Relaxed structures from a DFT study of an N vacancy near the interface of Si3N4 on the polar faces of Al0.25Ga0.75N

They can include metastable forms and reference structures, such as a clean host or a free molecule. Learned potentials proposed many of the starting structures, and made any amorphous part.

A periodic cell (Al20Ga55H21N145Si50, charge +1), relaxed in HSE06:
291
Lattice="11.4786 0 0 -0.4415 11.4701 0 -0.3003 -0.2072 23.7841" pbc="T T T"
H 7.324 10.303 0.022
N 10.215 1.194 0.476
N 0.057 6.625 0.533
N 9.192 4.403 0.679
N 7.01 1.972 0.808
N 3.851 2.706 0.834
N 0.769 3.516 0.838
N 6.108 5.019 0.769
N 10.581 9.674 0.837
N 4.325 11.066 0.769
N 8.324 7.365 0.925
N 5.262 8.033 0.926
N 2.141 8.892 0.856
N 1.654 0.408 0.965
N 3.117 5.798 0.972
N 7.491 10.41 1.01
Ga 8.762 2.491 1.248
Ga 10.158 7.85 1.341
Al 9.27 10.962 1.327
Ga 6.558 0.264 1.426
Ga 3.382 0.884 1.439
Al 0.423 1.671 1.361
Ga 5.706 3.183 1.403
Ga 10.97 4.865 1.398
Ga 7.852 5.566 1.448
Ga 1.804 7.043 1.381
Al 0.856 10.181 1.433
Ga 2.597 4.085 1.463
Al 4.781 6.26 1.463
Ga 3.919 9.321 1.503
Ga 7.006 8.622 1.553
N 9.245 10.927 3.246
N 0.374 1.747 3.281
N 8.811 2.507 3.261
N 10.98 4.838 3.314
N 10.119 7.831 3.304
N 0.877 10.066 3.342
N 6.546 0.193 3.378
N 3.511 0.944 3.388
N 5.679 3.312 3.364
N 2.591 4.044 3.413
N 7.844 5.538 3.374
N 4.843 6.319 3.386
N 1.748 7.103 3.381
N 3.914 9.311 3.431
N 6.967 8.603 3.463
Ga 1.704 0.436 3.921
Ga 10.115 1.231 3.949
Ga 7.016 2.002 3.929
Al 3.056 5.82 3.924
Ga 10.563 9.637 3.94
Ga 3.92 2.744 3.991
Ga 0.818 3.512 3.97
Ga 9.22 4.277 3.958
Al 6.107 5.045 3.981
Ga -0.017 6.598 4
Ga 8.348 7.331 3.986
Al 5.234 8.069 4.022
Al 2.154 8.844 4.007
Ga 7.472 10.424 3.979
Ga 4.362 11.133 4.039
N 1.708 0.446 5.902
N 10.113 1.211 5.907
N 7.005 1.945 5.907
N 3.91 2.738 5.936
N 0.788 3.533 5.93
N 9.268 4.289 5.915
N 6.126 5.031 5.871
N 3.012 5.833 5.859
N 8.353 7.348 5.928
N 5.211 8.118 5.906
N 2.176 8.84 5.915
N 10.55 9.637 5.897
N 7.442 10.442 5.937
N -0.018 6.547 5.956
N 4.385 11.118 5.994
Al 6.564 0.201 6.534
Ga 8.778 2.484 6.514
Ga 5.684 3.244 6.532
Ga 2.585 4.039 6.52
Al 10.999 4.792 6.534
Ga 7.89 5.548 6.507
Ga 4.788 6.308 6.515
Al 1.734 7.081 6.502
Ga 10.129 7.861 6.544
Ga 6.994 8.631 6.515
Al 3.909 9.354 6.526
Ga 3.468 0.951 6.564
Ga 0.401 1.725 6.56
Ga 0.842 10.133 6.56
Ga 9.23 10.901 6.557
N 6.552 0.202 8.443
N 11.008 4.783 8.441
N 1.731 7.081 8.403
N 3.935 9.316 8.421
N 3.434 0.984 8.532
N 0.431 1.686 8.537
N 8.774 2.485 8.463
N 5.646 3.269 8.495
N 2.627 3.993 8.486
N 7.844 5.545 8.454
N 4.839 6.301 8.48
N 10.12 7.896 8.496
N 6.966 8.609 8.47
N 0.847 10.172 8.548
N 9.234 10.891 8.522
Ga 9.214 4.291 9.024
Al 6.117 5.018 9.047
Ga 8.338 7.349 9.035
Al 5.235 8.074 9.024
Ga 10.105 1.219 9.113
Ga 6.995 1.986 9.089
Al 3.912 2.742 9.099
Ga 0.862 3.498 9.126
Ga 3.036 5.798 9.085
Ga -0.034 6.597 9.05
Ga 2.168 8.846 9.111
Ga 7.441 10.399 9.089
Ga 4.324 11.122 9.061
Al 1.729 0.438 9.172
Ga 10.567 9.661 9.228
N 6.139 4.986 10.948
N 5.222 8.07 10.916
N 3.914 2.749 11.003
N 9.21 4.296 10.957
N 2.977 5.827 11.038
N -0.024 6.636 11.002
N 8.37 7.369 10.968
N 4.277 11.035 11.006
N 1.696 0.432 11.101
N 10.083 1.277 11.061
N 7.052 1.969 11.065
N 0.837 3.478 11.131
N 2.189 8.795 11.086
N 7.442 10.402 11.057
N 10.554 9.703 11.317
Ga 10.987 4.832 11.508
Ga 6.985 8.591 11.544
Ga 6.473 0.159 11.591
Al 8.798 2.56 11.574
Ga 5.679 3.211 11.625
Ga 7.871 5.592 11.552
Ga 4.794 6.259 11.554
Al 3.94 9.256 11.592
Ga 3.489 0.953 11.704
Al 0.367 1.691 11.653
Al 1.693 7.061 11.66
Ga 10.096 7.857 11.749
Ga 2.621 4.041 11.778
Ga 9.134 11.022 11.775
Ga 0.963 10.107 11.88
H 0.246 1.499 13.232
H 3.733 1.116 13.291
N 6.103 0.021 13.424
N 8.958 2.943 13.382
N 10.809 5.192 13.445
N 6.974 8.274 13.437
N 8.132 5.772 13.48
N 5.034 6.093 13.454
N 1.426 7.146 13.547
N 4.073 8.685 13.554
N 5.577 3.134 13.728
N 2.96 4.284 13.653
N 9.031 0.006 13.815
N 1.579 9.813 13.823
H 6.548 3.378 13.947
H -0.005 4.523 13.896
Si 9.178 4.546 13.933
H 4.29 9.621 13.936
Si 8.349 7.388 13.979
Si 5.486 7.605 14.043
Si -0.141 6.771 14.104
Si 4.561 4.643 14.214
H 0.463 2.646 14.291
Si 2.415 8.355 14.327
Si 5.605 1.351 14.45
H 9.327 10.993 14.375
Si 6.962 11.21 14.486
Si 8.852 1.727 14.572
N 0.561 3.402 14.98
N 7.269 1.4 15.143
Si 2.189 3.901 15.117
Si 0.924 10.605 15.117
N 1.541 0.807 15.377
N 10.697 10.638 15.528
N 9.225 4.316 15.595
N 8.531 7.919 15.635
N 3.38 2.743 15.701
N 5.725 7.653 15.749
N 4.669 0.472 15.769
N 10.119 1.834 15.761
N -0.382 6.805 15.826
N 6.599 10.19 15.776
N 4.71 4.836 15.942
Si 10.636 3.451 16.023
N 2.837 8.043 16.003
Si -0.082 0.8 16.134
Si 3.037 1.183 16.147
H 9.067 5.1 16.213
N 1.954 5.259 16.236
Si 7.062 8.614 16.267
Si 9.827 7.601 16.736
Si 4.404 7.928 16.75
N 1.312 10.02 16.748
Si 4.541 3.347 16.842
Si 5.283 10.874 16.778
H 6.426 2.065 16.924
Si 0.506 5.745 17.001
Si 3.447 5.398 17.05
Si -0.337 10.2 17.155
N 4.268 9.573 17.373
N 11.085 4.218 17.455
Si 2.535 9.159 17.452
N 5.696 2.362 17.576
H 6.827 6.044 17.676
N 2.602 1.363 17.787
N 10.318 8.916 17.778
N -0.125 0.314 17.854
N 9.411 6.436 17.906
N 4.069 6.703 17.945
N 6.858 0.126 18.024
N 7.122 8.77 17.982
N 3.498 4.011 18.052
H 2.06 0.622 18.201
N 0.613 6.756 18.414
H 8.746 2.148 18.568
Si 7.945 5.991 18.634
Si 7.388 10.367 18.721
Si 2.689 2.734 18.8
Si 10.08 3.89 18.905
Si 5.914 1.286 19.009
N 9.676 2.211 18.966
N 8.376 4.434 19.19
Si 10.58 6.516 19.208
N 2.126 8.843 19.178
Si 10.386 0.686 19.277
N 8.996 10.676 19.342
Si 10.121 9.299 19.485
Si 6.522 8.126 19.554
Si 4.29 6.278 19.668
N 4.996 -0.064 19.803
N 1.317 3.031 19.826
Si 1.614 7.265 19.78
N 10.953 4.987 19.916
N 3.84 2.293 19.971
N 5.437 4.906 20.021
N 2.573 5.862 20.112
N 7.515 6.858 20.081
N 4.914 7.927 20.103
N 6.42 2.489 20.218
N 9.905 7.771 20.15
N 6.659 9.752 20.154
Si 7.123 4.062 20.292
N 2.156 0.319 20.354
N -0.01 9.889 20.427
Si 1.737 10.063 20.421
Si 1.142 4.659 20.469
Si 4.915 3.367 20.614
Si 4.801 9.741 20.644
Si 3.79 0.73 20.653
Si 1.146 1.598 20.909
H -0.367 10.701 20.945
N 11.008 0.931 20.996
Si 8.707 7.366 21.312
H 0.16 8.217 21.339
N 0.705 7.358 21.386
N 3.16 9.887 21.509
Si 7.279 10.086 21.76
N 8.393 0.269 22.015
N 7.364 4.325 22.03
N 0.785 4.824 22.178
N 9.56 6.024 22.205
N 8.215 8.735 22.161
N 5.55 10.145 22.242
H 7.587 0.817 22.331
N 4.086 0.935 22.329
N 4.527 3.638 22.268
Si 9.828 1.247 22.382
N 1.686 2.294 22.395
N 10.125 3.028 22.382
H 5.477 6.133 22.396
Si -0.154 6.235 22.493
Si 8.974 4.399 22.69
Si 5.779 4.744 22.799
Si 4.072 10.822 22.803
Si 3.44 2.406 22.898
Si 0.385 3.344 22.898
H 1.909 8.676 23.62
H 10.237 9.451 23.599
H 7.97 7.317 23.7
H 4.992 7.875 23.691

A periodic cell (Al20Ga55H21N145Si50, net moment 1 μB), relaxed in HSE06:
291
Lattice="11.4786 0 0 -0.4415 11.4701 0 -0.3003 -0.2072 23.7841" pbc="T T T"
H 7.301 10.317 0.014
N 10.199 1.202 0.472
N 0.04 6.632 0.53
N 9.176 4.411 0.674
N 6.994 1.98 0.803
N 3.834 2.714 0.83
N 0.753 3.523 0.833
N 6.092 5.027 0.764
N 2.122 8.9 0.849
N 10.563 9.682 0.831
N 4.31 11.072 0.763
N 8.306 7.374 0.917
N 5.244 8.041 0.919
N 1.636 0.415 0.959
N 3.099 5.805 0.963
N 7.473 10.419 1.002
Ga 8.745 2.499 1.244
Ga 10.141 7.858 1.337
Al 9.252 10.97 1.322
Ga 6.541 0.272 1.423
Ga 3.364 0.891 1.433
Al 0.406 1.679 1.358
Ga 5.689 3.191 1.398
Ga 10.953 4.872 1.393
Ga 7.836 5.574 1.443
Ga 1.786 7.05 1.377
Al 0.837 10.19 1.429
Ga 2.58 4.093 1.46
Al 4.763 6.267 1.457
Ga 6.988 8.631 1.546
Ga 3.899 9.329 1.498
N 9.225 10.936 3.24
N 0.355 1.755 3.277
N 8.792 2.515 3.256
N 10.961 4.846 3.308
N 10.099 7.84 3.297
N 0.857 10.074 3.336
N 6.525 0.202 3.372
N 3.49 0.952 3.383
N 5.659 3.32 3.357
N 2.571 4.053 3.408
N 7.824 5.546 3.367
N 4.822 6.327 3.378
N 1.728 7.112 3.374
N 3.892 9.32 3.424
N 6.946 8.612 3.455
Ga 1.683 0.444 3.924
Ga 10.095 1.239 3.949
Ga 6.996 2.011 3.929
Al 3.035 5.829 3.926
Ga 10.543 9.645 3.94
Ga 3.9 2.752 3.99
Ga 0.798 3.52 3.971
Ga 9.202 4.286 3.957
Al 6.086 5.054 3.977
Ga -0.038 6.606 3.999
Ga 8.328 7.34 3.984
Al 5.212 8.078 4.018
Al 2.132 8.851 4.007
Ga 7.452 10.433 3.978
Ga 4.342 11.142 4.037
N 1.685 0.453 5.901
N 10.091 1.219 5.903
N 6.983 1.955 5.902
N 3.888 2.745 5.932
N 0.765 3.542 5.928
N 9.249 4.298 5.909
N 6.102 5.039 5.861
N 2.987 5.842 5.856
N -0.04 6.557 5.948
N 8.33 7.357 5.92
N 5.186 8.127 5.897
N 2.152 8.848 5.911
N 10.528 9.645 5.891
N 7.42 10.452 5.931
N 4.363 11.126 5.988
Al 6.542 0.21 6.535
Ga 8.757 2.494 6.517
Ga 5.662 3.255 6.534
Ga 2.562 4.047 6.524
Al 10.978 4.805 6.54
Ga 7.868 5.556 6.505
Ga 4.766 6.316 6.514
Al 1.707 7.09 6.51
Ga 10.107 7.869 6.549
Ga 6.97 8.64 6.513
Al 3.885 9.362 6.526
Ga 3.445 0.959 6.568
Ga 0.378 1.734 6.565
Ga 0.816 10.14 6.569
Ga 9.209 10.908 6.564
N 6.527 0.214 8.438
N 10.986 4.8 8.441
N 7.819 5.549 8.439
N 1.701 7.089 8.405
N 3.907 9.326 8.414
N 3.409 0.992 8.53
N 0.407 1.696 8.536
N 8.752 2.495 8.458
N 5.622 3.279 8.492
N 2.602 4 8.482
N 4.815 6.309 8.472
N 10.093 7.906 8.488
N 6.936 8.622 8.456
N 9.212 10.898 8.523
N 0.818 10.178 8.551
Ga 9.192 4.306 9.031
Ga 8.311 7.358 9.037
Al 5.208 8.083 9.023
Ga 10.079 1.227 9.12
Ga 6.974 1.996 9.093
Al 3.887 2.75 9.102
Ga 0.834 3.513 9.135
Al 6.097 5.029 9.051
Ga 3.01 5.808 9.087
Ga -0.068 6.618 9.092
Ga 2.141 8.853 9.119
Ga 7.417 10.406 9.09
Ga 4.3 11.128 9.065
Al 1.702 0.444 9.177
Ga 10.537 9.656 9.258
N 6.117 4.994 10.947
N 8.323 7.381 10.936
N 5.181 8.078 10.905
N 3.892 2.755 11.001
N 9.19 4.311 10.953
N 2.956 5.83 11.03
N -0.061 6.671 11.031
N 7.415 10.416 11.05
N 4.253 11.043 11.007
N 1.67 0.44 11.102
N 10.055 1.292 11.065
N 7.031 1.981 11.064
N 0.812 3.49 11.13
N 2.166 8.804 11.087
N 10.528 9.719 11.319
Ga 10.964 4.865 11.524
Ga 6.951 8.597 11.541
Ga 6.452 0.17 11.59
Al 8.777 2.584 11.583
Ga 5.657 3.224 11.623
Ga 7.855 5.62 11.56
Ga 4.771 6.268 11.555
Al 3.914 9.262 11.6
Ga 3.462 0.96 11.706
Al 0.341 1.704 11.653
Al 1.673 7.065 11.677
Ga 2.596 4.05 11.779
Ga 9.11 11.028 11.777
Ga 10.011 7.907 11.932
Ga 0.928 10.104 11.883
H 0.222 1.515 13.233
H 3.696 1.117 13.29
N 6.086 0.044 13.424
N 8.924 2.982 13.389
N 6.876 8.32 13.428
N 10.822 5.189 13.456
N 8.14 5.84 13.47
N 5.002 6.097 13.455
N 1.538 7.077 13.566
N 4.05 8.702 13.562
N 5.567 3.141 13.727
N 2.951 4.257 13.655
N 9.01 0.031 13.808
N 1.547 9.788 13.826
H 6.54 3.387 13.935
H -0.008 4.508 13.887
Si 9.166 4.605 13.933
Si 8.361 7.529 13.857
H 4.285 9.633 13.941
Si 5.45 7.611 14.046
Si -0.089 6.813 14.081
Si 4.545 4.645 14.211
H 0.456 2.645 14.304
Si 2.419 8.34 14.325
H 9.307 11.015 14.364
Si 5.597 1.366 14.455
Si 6.946 11.219 14.482
Si 8.829 1.755 14.568
N 0.561 3.384 15.01
Si 2.182 3.899 15.124
Si 0.908 10.6 15.113
N 7.253 1.41 15.151
N 1.537 0.804 15.372
N 10.683 10.654 15.524
N 9.213 4.34 15.596
N 8.541 7.958 15.589
N 3.378 2.742 15.71
N 4.661 0.475 15.773
N 10.099 1.847 15.759
N -0.357 6.798 15.834
N 5.713 7.657 15.754
N 6.589 10.199 15.774
N 4.704 4.837 15.943
Si 10.619 3.466 16.019
N 2.833 8.052 16.018
Si -0.092 0.817 16.121
Si 3.029 1.182 16.147
H 9.073 5.129 16.212
N 1.954 5.252 16.247
Si 7.069 8.613 16.238
Si 9.827 7.606 16.69
Si 4.537 3.35 16.843
Si 4.402 7.938 16.758
N 1.299 10.031 16.751
Si 5.277 10.876 16.775
H 6.417 2.063 16.919
Si 0.501 5.753 16.996
Si 3.447 5.402 17.05
Si -0.352 10.213 17.148
Si 2.525 9.165 17.445
N 4.261 9.584 17.386
N 11.072 4.222 17.459
N 5.694 2.366 17.577
H 6.811 6.053 17.668
N -0.139 0.329 17.848
N 2.591 1.368 17.789
N 10.311 8.921 17.766
N 9.399 6.454 17.886
N 4.069 6.704 17.95
N 6.855 0.131 18.023
N 7.115 8.773 17.968
N 3.5 4.015 18.059
H 2.034 0.632 18.196
N 0.61 6.756 18.423
H 8.744 2.152 18.533
Si 7.937 6.004 18.615
Si 7.383 10.367 18.708
Si 2.678 2.742 18.797
Si 10.067 3.897 18.898
Si 5.917 1.29 19.004
N 9.656 2.218 18.973
N 8.362 4.446 19.18
Si 10.565 6.524 19.188
N 2.118 8.848 19.179
Si 10.373 0.693 19.268
N 8.988 10.679 19.337
Si 6.512 8.132 19.538
Si 10.115 9.3 19.467
Si 4.279 6.286 19.668
N 4.99 -0.051 19.803
N 1.301 3.04 19.822
Si 1.602 7.272 19.781
N 10.932 4.996 19.915
N 3.816 2.306 19.983
N 5.426 4.915 20.027
N 2.564 5.87 20.119
N 7.506 6.866 20.07
N 9.898 7.776 20.142
N 4.907 7.935 20.103
N 6.65 9.757 20.144
N 6.407 2.499 20.215
Si 7.109 4.076 20.282
N 2.146 0.325 20.356
N -0.02 9.894 20.418
Si 1.727 10.068 20.415
Si 1.124 4.668 20.461
Si 3.779 0.74 20.65
Si 4.903 3.373 20.611
Si 4.794 9.748 20.636
Si 1.135 1.606 20.902
H -0.38 10.705 20.934
N 10.996 0.939 20.992
Si 8.696 7.373 21.299
H 0.147 8.226 21.341
N 0.696 7.37 21.394
N 3.152 9.894 21.505
Si 7.27 10.09 21.748
N 8.383 0.274 22.009
N 7.351 4.334 22.025
N 0.769 4.832 22.174
N 9.546 6.033 22.202
N 8.205 8.74 22.155
N 5.542 10.153 22.237
H 7.576 0.82 22.326
N 4.074 0.942 22.328
N 4.516 3.645 22.268
Si 9.816 1.255 22.373
N 1.672 2.301 22.392
N 10.111 3.035 22.378
H 5.465 6.142 22.394
Si -0.168 6.243 22.487
Si 8.96 4.408 22.684
Si 5.767 4.753 22.792
Si 4.062 10.828 22.796
Si 3.427 2.414 22.893
Si 0.371 3.352 22.893
H 1.887 8.682 23.614
H 10.217 9.458 23.593
H 7.955 7.326 23.691
H 4.973 7.883 23.684

A periodic cell (Al20Ga55H21N145Si50, charge -1), relaxed in HSE06:
291
Lattice="11.4786 0 0 -0.4415 11.4701 0 -0.3003 -0.2072 23.7841" pbc="T T T"
H 7.251 10.334 0.008
N 10.19 1.199 0.471
N 0.034 6.624 0.54
N 9.171 4.405 0.677
N 6.981 1.983 0.799
N 3.826 2.713 0.821
N 0.747 3.516 0.832
N 6.084 5.029 0.757
N 2.106 8.9 0.841
N 10.547 9.679 0.821
N 4.303 11.069 0.757
N 8.292 7.373 0.911
N 5.228 8.041 0.905
N 1.623 0.415 0.953
N 3.087 5.806 0.957
N 7.454 10.423 0.993
Ga 8.733 2.498 1.236
Ga 10.127 7.855 1.328
Al 9.234 10.97 1.307
Ga 6.524 0.278 1.419
Ga 3.353 0.892 1.419
Al 0.392 1.678 1.355
Ga 5.676 3.195 1.389
Ga 10.947 4.867 1.392
Ga 7.825 5.573 1.435
Al 4.75 6.267 1.446
Ga 1.776 7.05 1.377
Al 0.821 10.189 1.419
Ga 2.571 4.092 1.45
Ga 6.972 8.634 1.532
Ga 3.883 9.33 1.486
N 8.768 2.523 3.246
N 9.201 10.943 3.224
N 0.334 1.763 3.269
N 5.635 3.33 3.347
N 10.942 4.852 3.304
N 10.076 7.845 3.288
N 0.833 10.08 3.325
N 6.499 0.213 3.364
N 3.468 0.961 3.369
N 2.55 4.061 3.399
N 7.802 5.553 3.359
N 4.799 6.335 3.367
N 1.706 7.117 3.369
N 6.92 8.621 3.441
N 3.866 9.327 3.411
Ga 1.661 0.452 3.912
Ga 10.071 1.249 3.935
Ga 6.971 2.023 3.92
Ga 9.18 4.294 3.948
Al 3.013 5.836 3.922
Ga 10.517 9.653 3.926
Ga 3.877 2.761 3.983
Ga 0.778 3.529 3.967
Al 6.061 5.064 3.967
Ga -0.061 6.613 3.994
Ga 8.302 7.349 3.972
Al 5.184 8.086 4.006
Al 2.108 8.858 3.997
Ga 7.425 10.444 3.96
Ga 4.315 11.15 4.026
N 6.065 5.057 5.849
N 2.954 5.858 5.849
N 1.654 0.471 5.884
N 10.059 1.24 5.882
N 6.948 1.975 5.888
N 3.855 2.762 5.922
N 0.735 3.561 5.92
N 9.218 4.314 5.895
N -0.075 6.572 5.941
N 8.292 7.373 5.905
N 5.145 8.142 5.881
N 2.119 8.859 5.897
N 10.493 9.661 5.873
N 7.383 10.473 5.907
N 4.326 11.14 5.972
Al 6.503 0.231 6.519
Ga 8.723 2.512 6.507
Ga 5.627 3.274 6.531
Ga 2.531 4.065 6.527
Al 10.943 4.82 6.537
Ga 7.832 5.568 6.491
Ga 4.73 6.333 6.515
Al 1.672 7.104 6.508
Ga 10.068 7.886 6.538
Ga 6.928 8.662 6.489
Al 3.848 9.378 6.519
Ga 0.786 10.156 6.549
Ga 9.173 10.931 6.537
Ga 3.412 0.977 6.562
Ga 0.344 1.752 6.554
N 6.475 0.246 8.414
N 8.709 2.52 8.44
N 10.943 4.82 8.435
N 7.774 5.565 8.418
N 1.652 7.107 8.403
N 6.875 8.659 8.42
N 3.856 9.349 8.405
N 3.369 1.018 8.518
N 0.366 1.723 8.516
N 5.578 3.308 8.481
N 2.566 4.028 8.481
N 4.77 6.334 8.471
N 10.035 7.931 8.473
N 0.783 10.201 8.515
N 9.165 10.936 8.481
Ga 9.146 4.326 9.035
Ga 8.231 7.383 8.993
Al 5.159 8.112 9.02
Ga 10.037 1.256 9.109
Ga 6.93 2.026 9.083
Al 3.849 2.775 9.11
Ga 0.8 3.535 9.137
Al 6.056 5.054 9.058
Ga 2.964 5.835 9.109
Ga -0.124 6.64 9.084
Ga 2.091 8.872 9.119
Ga 7.371 10.444 9.057
Ga 4.256 11.152 9.066
Al 1.658 0.466 9.158
Ga 10.494 9.705 9.208
N 6.078 5.031 10.946
N 8.189 7.423 10.877
N 5.126 8.115 10.897
N 10.016 1.329 11.044
N 6.983 2.02 11.037
N 3.852 2.78 11.001
N 9.14 4.332 10.953
N -0.158 6.71 11.023
N 7.368 10.478 10.995
N 4.205 11.066 11.006
N 1.611 0.456 11.06
N 0.785 3.519 11.122
N 2.898 5.873 11.057
N 2.099 8.819 11.084
N 10.478 9.785 11.226
Ga 10.916 4.884 11.524
Ga 6.893 8.674 11.528
Ga 6.399 0.232 11.572
Al 0.303 1.727 11.639
Al 8.729 2.599 11.593
Ga 7.817 5.668 11.589
Ga 4.735 6.309 11.56
Al 3.849 9.283 11.603
Ga 3.394 0.98 11.713
Ga 5.618 3.257 11.651
Al 1.569 7.091 11.708
Ga 9.862 8.002 11.729
Ga 2.577 4.079 11.806
Ga 9.059 11.073 11.767
Ga 0.87 10.133 11.864
H 0.217 1.511 13.216
H 3.473 1.054 13.272
N 6.143 0.081 13.431
N 8.879 2.901 13.402
N 8.289 5.886 13.44
N 5.089 6.198 13.448
N 6.693 8.827 13.427
N 10.867 5.049 13.46
N 1.347 7.104 13.592
N 3.936 8.7 13.565
N 5.578 3.202 13.674
N 2.988 4.341 13.679
N 8.882 -0.114 13.77
H 0.048 4.348 13.809
N 1.494 9.784 13.819
H 6.558 3.398 13.904
Si 9.174 4.522 13.925
Si 9.104 7.397 13.93
H 4.081 9.646 13.948
Si 5.448 7.754 14.035
Si 6.849 10.462 14.081
Si 4.617 4.702 14.199
Si -0.193 6.642 14.26
Si 2.32 8.312 14.341
H 9.195 10.914 14.327
H 0.529 2.581 14.369
Si 5.8 1.312 14.582
Si 8.698 1.648 14.613
N 0.622 3.328 15.065
Si 2.236 3.888 15.144
Si 0.909 10.592 15.128
N 1.548 0.786 15.392
N 7.22 1.675 15.363
N 9.264 4.335 15.597
N 8.67 7.969 15.606
N 10.693 10.619 15.562
N 10.094 1.801 15.721
N 3.423 2.722 15.706
N 5.763 7.661 15.733
N 4.7 0.438 15.778
N 6.629 10.174 15.754
N 4.752 4.829 15.943
Si 10.634 3.415 16.019
N -0.266 6.71 16
N 2.849 8.029 16.019
Si -0.101 0.79 16.123
Si 3.067 1.162 16.138
H 9.139 5.139 16.192
Si 7.149 8.586 16.231
N 1.999 5.208 16.3
Si 4.44 7.926 16.741
Si 5.342 10.858 16.744
Si 4.593 3.324 16.833
Si 9.902 7.57 16.77
N 1.335 10.016 16.762
H 6.462 2.069 16.907
Si 3.507 5.379 17.061
Si 0.56 5.657 17.099
Si -0.312 10.196 17.177
Si 2.566 9.148 17.449
N 4.302 9.561 17.382
N 11.084 4.146 17.493
N 5.726 2.338 17.597
H 6.838 6.039 17.691
N 2.629 1.35 17.787
N 10.398 8.888 17.829
N -0.116 0.313 17.868
N 4.12 6.692 17.949
N 6.899 0.093 18.032
N 9.425 6.43 17.951
N 7.175 8.743 17.97
N 3.562 3.994 18.067
H 2.041 0.63 18.175
H 8.799 2.094 18.427
N 0.648 6.676 18.519
Si 7.957 5.978 18.646
Si 7.426 10.338 18.712
Si 2.713 2.728 18.786
Si 10.07 3.851 18.918
Si 5.961 1.261 18.991
N 9.639 2.172 18.995
N 8.373 4.415 19.198
N 2.138 8.827 19.194
Si 10.389 0.666 19.28
Si 10.584 6.48 19.251
N 9.025 10.641 19.365
Si 6.541 8.114 19.536
Si 10.161 9.275 19.51
Si 4.314 6.271 19.67
N 5.015 -0.067 19.806
N 1.328 3.025 19.815
Si 1.643 7.251 19.828
N 3.813 2.299 20.007
N 5.458 4.896 20.039
N 10.928 4.939 19.956
N 7.525 6.851 20.094
N 4.936 7.922 20.107
N 6.676 9.736 20.147
N 6.417 2.467 20.233
N 2.615 5.855 20.155
N 9.934 7.753 20.192
Si 7.123 4.039 20.291
N 2.168 0.308 20.357
Si 1.754 10.053 20.424
Si 1.142 4.644 20.468
N 0.013 9.872 20.476
Si 3.802 0.73 20.643
Si 4.918 3.355 20.61
Si 4.821 9.736 20.631
Si 1.157 1.594 20.894
N 11.015 0.932 20.999
H -0.344 10.688 20.983
Si 8.71 7.36 21.319
N 0.732 7.354 21.44
H 0.193 8.218 21.384
N 3.177 9.876 21.512
Si 7.291 10.076 21.75
N 8.399 0.262 22.003
N 7.36 4.315 22.034
N 0.787 4.817 22.186
N 9.557 6.017 22.22
N 8.221 8.729 22.176
N 5.564 10.146 22.24
H 7.584 0.816 22.282
N 4.087 0.932 22.327
N 4.527 3.636 22.268
Si 9.827 1.248 22.366
N 1.679 2.289 22.39
N 10.115 3.025 22.383
H 5.48 6.139 22.388
Si -0.155 6.227 22.501
Si 8.966 4.397 22.688
Si 5.773 4.747 22.782
Si 4.076 10.819 22.789
Si 3.434 2.406 22.881
Si 0.377 3.337 22.89
H 1.87 8.674 23.605
H 10.195 9.45 23.583
H 7.942 7.333 23.686
H 4.955 7.883 23.67
